Relaxed structures from a DFT study of the reaction Sc(CH3NC(CH3)NCH2)* → Sc* + CH3NC(CH3)NCH2* on Al/Sc-terminated Al3Sc(111) precovered with 12.1 N per nm²

They can include metastable forms and reference structures, such as a clean host or a free molecule. Learned potentials proposed many of the starting structures, and made any amorphous part.

A slab (Al48N14Sc16), relaxed in rev-vdW-DF2 with the first 32 atoms held:
78
Lattice="11.5808 0 0 -5.7904 10.0292 0 0 0 27.5" pbc="T T F"
Sc 0 0 6
Al 2.895 0 6
Sc 5.79 0 6
Al 8.686 0 6
Al -1.448 2.507 6
Al 1.448 2.507 6
Al 4.343 2.507 6
Al 7.238 2.507 6
Sc -2.895 5.015 6
Al 0 5.015 6
Sc 2.895 5.015 6
Al 5.79 5.015 6
Al -4.343 7.522 6
Al -1.448 7.522 6
Al 1.448 7.522 6
Al 4.343 7.522 6
Al 1.448 0.836 8.364
Al 4.343 0.836 8.364
Al 7.238 0.836 8.364
Al 10.133 0.836 8.364
Sc 0 3.343 8.364
Al 2.895 3.343 8.364
Sc 5.79 3.343 8.364
Al 8.686 3.343 8.364
Al -1.448 5.85 8.364
Al 1.448 5.85 8.364
Al 4.343 5.85 8.364
Al 7.238 5.85 8.364
Sc -2.895 8.358 8.364
Al 0 8.358 8.364
Sc 2.895 8.358 8.364
Al 5.79 8.358 8.364
Al 0.011 1.694 10.56
Al -1.444 4.203 10.722
Al 1.34 4.182 10.682
Al 4.297 4.169 10.717
Al -2.904 6.648 10.719
Sc 5.772 6.604 10.715
Sc -0.061 6.699 10.733
Al 1.392 9.208 10.724
Sc 2.892 1.734 10.844
Al 5.815 1.675 10.778
Sc 8.729 1.661 10.811
Al 4.313 9.133 10.79
Al -4.307 9.182 10.829
Al -1.459 9.226 10.78
Al 7.316 4.163 10.973
Al 2.756 6.565 10.957
N 4.269 9.131 12.761
N -4.281 9.178 12.799
N 7.214 4.147 12.947
Sc -0.035 0.436 13.035
N 5.717 6.602 12.972
N 2.575 6.53 13.105
Al 4.151 7.401 13.117
Al 4.532 2.445 13.24
Al 7.182 2.361 13.227
Al 5.546 4.814 13.215
Al 2.977 0.066 13.34
N 8.905 1.716 13.345
Sc 2.548 4.466 13.26
Al -4.277 7.429 13.275
Sc -0.022 9.859 13.324
Al 2.777 9.959 13.295
N 2.731 1.932 13.402
Sc -2.564 5.026 13.54
Al 1.369 7.391 14.205
N 1.565 9.158 14.314
N -3.107 6.732 14.408
N -1.591 9.422 14.454
Al 10.088 2.359 14.612
Al 1.47 2.361 14.725
N -0.005 1.368 14.814
Al -1.63 7.66 14.795
N -0.107 6.684 14.928
N -1.606 4.063 15.037
N 1.568 4.124 14.981
Al -0.037 4.908 15.2
